Relaxed structures: InAlTe3

In InAlTe3, one Al atom in 6 was replaced by Zn, Ge or Cd. All runs used one cell of 30 atoms, in which the atoms and the lattice relaxed.

InAlTe3 (Cc), relaxed in r2SCAN:
{"group": "Cc", "cell": {"a": 7.474, "b": 13.199, "c": 7.399, "beta": 106.41}, "sites": [["Al", "4a", 0.471, 0.0829, 0.9905], ["In", "4a", 0.0013, 0.2486, 0.9983], ["Te", "4a", 0.103, 0.2431, 0.3975], ["Te", "4a", 0.1166, 0.0767, 0.8546], ["Te", "4a", 0.1327, 0.4287, 0.863]]}

InAlTe3 (Cc), relaxed in PBEsol:
{"group": "Cc", "cell": {"a": 7.361, "b": 12.869, "c": 7.309, "beta": 106.9}, "sites": [["Al", "4a", 0.4713, 0.0855, 0.9898], ["In", "4a", 0.0006, 0.2495, 0.0008], ["Te", "4a", 0.0987, 0.2333, 0.4022], ["Te", "4a", 0.1105, 0.0745, 0.8453], ["Te", "4a", 0.1434, 0.4302, 0.8657]]}

InAlTe3 (Cc), relaxed in r2SCAN+D3(BJ)-ATM:
{"group": "Cc", "cell": {"a": 7.421, "b": 13.057, "c": 7.359, "beta": 106.7}, "sites": [["Al", "4a", 0.4713, 0.0832, 0.9904], ["In", "4a", 0.0009, 0.2481, 0.9982], ["Te", "4a", 0.1014, 0.2406, 0.3984], ["Te", "4a", 0.1145, 0.0747, 0.8524], ["Te", "4a", 0.1365, 0.4287, 0.8644]]}

Zn substituting for Al in InAlTe3 (Cc), 1 in 6, relaxed in r2SCAN:
30
Lattice="1.703 -6.5577 7.0163 1.7027 6.5653 7.0235 -9.556 0.004 7.0924" pbc="T T T"
Te -2.201 -0.949 4.546
In 1.693 -3.349 7.015
Al -5.65 1.049 7.141
In -2.043 3.212 7.103
Te -3.036 -3.187 7.777
Te 0.719 3.384 7.782
Te -7.11 -0.955 8.019
Te 0.434 -0.961 7.984
Te 0.514 -5.613 8.066
Te -3.242 0.911 8.06
In -3.056 -3.174 10.631
Al 0.879 -1.074 10.621
In -6.859 3.311 10.648
In 0.724 3.326 10.625
Al -2.89 5.488 10.647
Zn -6.638 -1.061 10.668
Te -7.794 -3.385 11.307
Te -0.278 -3.385 11.278
Te -4.063 3.193 11.282
Te -4.336 -5.573 11.51
Te -4.218 -0.872 11.548
Te -0.607 0.958 11.512
Te -8.138 0.973 11.554
Al -0.165 1.081 14.146
In -4.116 3.288 14.125
Al -7.682 1.098 14.15
Te -5.09 -3.191 14.806
Te -1.632 -0.965 15.029
Te -5.259 0.932 15.019
Te -6.269 -0.896 18.58

Zn substituting for Al in InAlTe3 (Cc), 1 in 6, relaxed in PBEsol:
30
Lattice="1.654 -6.4035 6.8887 1.6525 6.4158 6.9007 -9.4249 0.0075 7.0017" pbc="T T T"
Te -2.146 -0.886 4.528
Al -5.584 1.057 7.046
In -2.027 3.139 6.975
Te -2.971 -2.989 7.615
Te 0.721 3.43 7.604
Te 0.329 -0.924 7.823
Te -7.096 -0.914 7.899
Te 0.506 -5.515 7.984
Te -3.195 0.857 8.011
In -3.031 -3.094 10.449
Al 0.828 -1.076 10.442
In 0.691 3.244 10.423
Zn -6.566 -1.063 10.512
In -6.771 3.232 10.473
Al -2.878 5.339 10.482
Te -0.272 -3.425 11.045
Te -7.656 -3.411 11.095
Te -3.993 3.005 11.074
Te -4.373 -5.45 11.305
Te -0.708 0.927 11.292
Te -4.178 -0.818 11.443
Te -8.106 0.93 11.356
In -7.768 -3.254 13.879
Al -7.605 1.108 13.938
Al -0.214 1.088 13.91
In -4.088 3.227 13.891
Te -5.01 -2.987 14.529
Te -1.728 -0.928 14.755
Te -5.201 0.885 14.855
Te -6.2 -0.832 18.341

Zn substituting for Al in InAlTe3 (Cc), 1 in 6, relaxed in r2SCAN+D3(BJ)-ATM:
30
Lattice="1.6775 -6.4979 6.9609 1.6765 6.5048 6.9676 -9.4999 0.0043 7.0578" pbc="T T T"
Te -2.181 -0.916 4.53
In 1.671 -3.325 6.959
Al -5.624 1.042 7.1
In -2.041 3.174 7.055
Te -3.015 -3.129 7.718
Te 0.712 3.381 7.712
Te 0.393 -0.955 7.914
Te 0.506 -5.586 8.016
Te -7.099 -0.946 7.965
Te -3.226 0.881 8.026
Al 0.851 -1.067 10.54
In 0.702 3.302 10.543
In -3.053 -3.136 10.56
Zn -6.61 -1.053 10.6
In -6.827 3.287 10.582
Al -2.889 5.437 10.574
Te -7.742 -3.381 11.227
Te -0.287 -3.382 11.186
Te -4.041 3.136 11.199
Te -4.349 -5.52 11.423
Te -0.649 0.951 11.415
Te -4.203 -0.844 11.494
Te -8.123 0.963 11.472
Al -0.193 1.072 14.04
In -4.112 3.253 14.03
Al -7.654 1.09 14.058
Te -5.067 -3.131 14.698
Te -1.672 -0.958 14.911
Te -5.24 0.901 14.934
Te -6.251 -0.867 18.473

Zn substituting for Al in InAlTe3 (Cc), 1 in 6, relaxed in HSE06:
30
Lattice="1.7095 -6.5387 7.0016 1.71 6.5516 7.0136 -9.5498 0.006 7.0692" pbc="T T T"
Te -2.204 -0.953 4.546
In 1.696 -3.343 7.003
Al -5.642 1.048 7.121
In -2.038 3.202 7.091
Te -3.035 -3.178 7.755
Te 0.718 3.375 7.772
Te -7.101 -0.955 7.982
Te 0.451 -0.957 7.971
Te 0.512 -5.588 8.065
Te -3.243 0.912 8.051
In -3.039 -3.159 10.603
Zn -6.629 -1.056 10.641
Al 0.896 -1.068 10.601
In -6.848 3.313 10.616
In 0.731 3.323 10.607
Al -2.875 5.478 10.626
Te -7.796 -3.386 11.278
Te -0.27 -3.371 11.258
Te -4.058 3.19 11.251
Te -4.314 -5.549 11.482
Te -4.194 -0.858 11.514
Te -8.131 0.99 11.526
Te -0.587 0.958 11.494
Al -7.667 1.104 14.115
Al -0.147 1.084 14.121
In -4.101 3.282 14.087
Te -5.084 -3.181 14.764
Te -1.609 -0.959 15.001
Te -5.245 0.929 14.969
Te -6.252 -0.885 18.534

Ge substituting for Al in InAlTe3 (Cc), 1 in 6, relaxed in r2SCAN:
30
Lattice="1.6628 -6.6021 7.1045 1.6707 6.5928 7.0941 -9.5506 -0.0115 7.2192" pbc="T T T"
Te -2.203 -1.028 4.636
In 1.627 -3.354 7.133
Al -5.615 1.092 7.219
In -2.078 3.275 7.153
Te -3.048 -3.21 7.868
Te 0.68 3.389 7.884
Te -7.11 -0.939 8.05
Te 0.407 -0.942 8.087
Te 0.46 -5.605 8.197
Te -3.241 0.999 8.161
In -3.073 -3.294 10.704
Al 0.832 -1.094 10.738
In 0.599 3.274 10.72
Ge -6.672 -1.133 10.831
In -6.86 3.352 10.77
Al -2.901 5.495 10.767
Te -0.303 -3.409 11.42
Te -4.084 3.197 11.419
Te -7.862 -3.561 11.529
Te -4.368 -5.645 11.676
Te -0.691 0.896 11.667
Te -4.204 -1.014 11.756
Te -8.169 1.018 11.771
Al -0.228 1.07 14.308
In -4.147 3.285 14.255
Al -7.687 1.104 14.397
Te -5.152 -3.231 15.031
Te -1.695 -0.961 15.229
Te -5.297 1.018 15.301
Te -6.341 -0.961 18.894

Ge substituting for Al in InAlTe3 (Cc), 1 in 6, relaxed in PBEsol:
30
Lattice="1.6024 -6.4304 6.9715 1.6093 6.4231 6.9631 -9.4353 -0.0095 7.1398" pbc="T T T"
Te -2.147 -0.969 4.621
In 1.58 -3.268 6.965
In -2.075 3.197 7.022
Al -5.565 1.098 7.151
Te -3.002 -3.001 7.713
Te 0.671 3.421 7.7
Te 0.285 -0.912 7.914
Te -7.123 -0.888 7.966
Te 0.431 -5.493 8.111
Te -3.199 0.937 8.113
In -3.06 -3.211 10.527
Al 0.76 -1.094 10.549
In 0.562 3.171 10.509
In -6.798 3.281 10.603
Al -2.904 5.324 10.603
Ge -6.622 -1.141 10.703
Te -0.299 -3.455 11.186
Te -4.043 3.001 11.226
Te -7.735 -3.623 11.309
Te -0.826 0.856 11.436
Te -4.42 -5.515 11.492
Te -4.145 -0.927 11.616
Te -8.175 0.98 11.557
In -4.152 3.22 14.035
Al -0.308 1.074 14.058
Al -7.65 1.101 14.171
Te -5.103 -3.01 14.753
Te -1.824 -0.921 14.951
Te -5.271 0.949 15.113
Te -6.309 -0.867 18.66

Ge substituting for Al in InAlTe3 (Cc), 1 in 6, relaxed in r2SCAN+D3(BJ)-ATM:
30
Lattice="1.6332 -6.5336 7.0495 1.6407 6.5237 7.0386 -9.5019 -0.0113 7.1917" pbc="T T T"
Te -2.186 -0.993 4.622
In 1.599 -3.327 7.075
In -2.08 3.234 7.107
Al -5.597 1.086 7.186
Te -3.035 -3.144 7.814
Te 0.669 3.386 7.817
Te -7.112 -0.925 8.003
Te 0.358 -0.933 8.017
Te -3.229 0.964 8.128
Te 0.445 -5.571 8.152
In -3.076 -3.251 10.638
In 0.574 3.245 10.639
Al 0.795 -1.086 10.658
In -6.836 3.323 10.709
Al -2.909 5.434 10.699
Ge -6.648 -1.129 10.776
Te -0.317 -3.407 11.332
Te -4.072 3.133 11.344
Te -7.822 -3.566 11.456
Te -4.389 -5.586 11.597
Te -0.74 0.888 11.573
Te -4.184 -0.973 11.701
Te -8.165 1.004 11.692
Al -0.266 1.062 14.206
In -4.155 3.248 14.168
Al -7.672 1.094 14.31
Te -5.142 -3.162 14.927
Te -1.747 -0.952 15.116
Te -5.289 0.98 15.216
Te -6.337 -0.93 18.793

Ge substituting for Al in InAlTe3 (Cc), 1 in 6, relaxed in HSE06:
30
Lattice="1.6693 -6.6024 7.0908 1.6804 6.5951 7.0815 -9.5306 -0.0132 7.1903" pbc="T T T"
Te -2.192 -1.047 4.625
In 1.63 -3.36 7.118
In -2.062 3.282 7.131
Al -5.591 1.096 7.205
Te -3.039 -3.222 7.846
Te 0.688 3.385 7.871
Te -7.075 -0.938 8.043
Te 0.43 -0.942 8.063
Te -3.221 1.015 8.142
Te 0.459 -5.596 8.189
In -3.053 -3.3 10.673
Al 0.845 -1.088 10.709
In 0.612 3.262 10.697
In -6.841 3.375 10.739
Al -2.874 5.495 10.74
Ge -6.67 -1.154 10.806
Te -0.289 -3.396 11.393
Te -4.074 3.215 11.392
Te -7.847 -3.594 11.491
Te -0.676 0.894 11.64
Te -4.33 -5.647 11.652
Te -4.194 -1.024 11.7
Te -8.124 1.031 11.725
In -4.122 3.288 14.221
Al -7.657 1.108 14.348
Al -0.207 1.068 14.273
Te -5.135 -3.239 14.992
Te -1.664 -0.961 15.196
Te -5.274 1.027 15.256
Te -6.319 -0.948 18.845

Cd substituting for Al in InAlTe3 (Cc), 1 in 6, spin-polarized, relaxed in r2SCAN:
30
Lattice="1.7007 -6.5819 7.0476 1.7012 6.5938 7.0587 -9.6132 0.0056 7.1416" pbc="T T T"
Te -2.239 -0.974 4.608
In 1.661 -3.378 7.078
Al -5.701 1.054 7.147
In -2.071 3.23 7.164
Te -3.065 -3.209 7.817
Te -7.194 -0.967 7.906
Te 0.688 3.395 7.877
Te 0.443 -0.954 8.035
Te -3.292 0.904 8.077
Te 0.474 -5.608 8.181
In -3.022 -3.198 10.67
Cd -6.693 -1.067 10.715
Al 0.889 -1.073 10.678
In 0.68 3.333 10.715
In -6.906 3.354 10.709
Al -2.913 5.524 10.703
Te -4.099 3.223 11.31
Te -7.909 -3.528 11.423
Te -0.265 -3.388 11.365
Te -4.352 -5.563 11.542
Te -4.084 -0.837 11.606
Te -0.608 0.946 11.597
Te -8.275 1.087 11.669
Al -0.177 1.082 14.234
In -4.144 3.299 14.155
Al -7.75 1.134 14.25
Te -5.163 -3.23 14.886
Te -5.298 0.942 15.038
Te -1.653 -0.963 15.118
Te -6.32 -0.891 18.677

Cd substituting for Al in InAlTe3 (Cc), 1 in 6, spin-polarized, relaxed in PBEsol (doubtful):
30
Lattice="1.6475 -6.4257 6.9317 1.6381 6.4095 6.9191 -9.4784 -0.0002 7.0591" pbc="T T T"
Te -2.18 -0.907 4.586
In 1.625 -3.288 6.927
Al -5.624 1.068 7.04
In -2.053 3.15 6.988
Te -3.003 -3.001 7.657
Te 0.685 3.431 7.678
Te -7.166 -0.911 7.809
Te 0.324 -0.924 7.87
Te -3.238 0.868 8.009
Te 0.461 -5.523 8.073
In -3.012 -3.124 10.492
Al 0.819 -1.092 10.492
In -6.829 3.222 10.536
In 0.639 3.215 10.493
Al -2.918 5.323 10.525
Cd -6.567 -1.098 10.57
Te -0.263 -3.454 11.1
Te -4.039 2.978 11.101
Te -7.768 -3.573 11.211
Te -4.4 -5.458 11.338
Te -0.749 0.889 11.357
Te -8.233 0.986 11.479
Te -4.059 -0.88 11.637
In -4.133 3.21 13.918
Al -7.673 1.117 14.045
Al -0.262 1.06 13.981
Te -5.089 -3.023 14.63
Te -1.773 -0.956 14.841
Te -5.264 0.907 14.953
Te -6.269 -0.877 18.472

Cd substituting for Al in InAlTe3 (Cc), 1 in 6, spin-polarized, relaxed in r2SCAN+D3(BJ)-ATM:
30
Lattice="1.6753 -6.5223 6.988 1.674 6.5342 6.9996 -9.555 0.0071 7.1034" pbc="T T T"
Te -2.217 -0.935 4.589
In 1.642 -3.351 7.016
Al -5.675 1.048 7.102
In -2.07 3.193 7.11
Te -3.044 -3.151 7.754
Te 0.679 3.396 7.799
Te -7.183 -0.957 7.851
Te 0.397 -0.947 7.957
Te -3.275 0.875 8.038
Te 0.469 -5.584 8.117
In -3.025 -3.159 10.597
Cd -6.652 -1.061 10.644
Al 0.856 -1.066 10.59
In -6.87 3.325 10.638
In 0.661 3.316 10.626
Al -2.913 5.473 10.626
Te -4.075 3.166 11.225
Te -7.854 -3.523 11.334
Te -0.278 -3.384 11.264
Te -4.368 -5.512 11.447
Te -0.649 0.945 11.491
Te -4.066 -0.813 11.562
Te -8.254 1.072 11.58
Al -0.207 1.075 14.119
In -4.141 3.265 14.058
Al -7.722 1.127 14.154
Te -5.136 -3.168 14.768
Te -1.694 -0.955 14.992
Te -5.282 0.916 14.959
Te -6.299 -0.863 18.552

Cd substituting for Al in InAlTe3 (Cc), 1 in 6, spin-polarized, relaxed in HSE06:
30
Lattice="1.6973 -6.5267 7.0179 1.7156 6.6217 7.1025 -9.6072 0.0324 7.1399" pbc="T T T"
Te -2.24 -0.962 4.598
In 1.648 -3.328 7.085
Al -5.726 1.071 7.171
In -2.082 3.244 7.249
Te -3.062 -3.194 7.764
Te -7.227 -0.951 7.863
Te 0.675 3.411 7.917
Te 0.467 -0.907 8.065
Te -3.309 0.866 8.105
Te 0.458 -5.523 8.225
In -2.985 -3.138 10.596
Cd -6.734 -1.009 10.674
Al 0.916 -1.026 10.702
In -6.89 3.411 10.731
In 0.707 3.39 10.747
Al -2.892 5.589 10.74
Te -4.035 -0.671 11.294
Te -4.092 3.307 11.339
Te -7.898 -3.464 11.439
Te -0.275 -3.318 11.414
Te -4.326 -5.459 11.532
Te -0.557 1.001 11.627
Te -8.25 1.152 11.699
In -4.134 3.354 14.178
Al -0.139 1.137 14.252
Al -7.716 1.2 14.278
Te -5.166 -3.158 14.88
Te -1.648 -0.879 15.133
Te -5.29 1.039 15.092
Te -6.307 -0.813 18.71
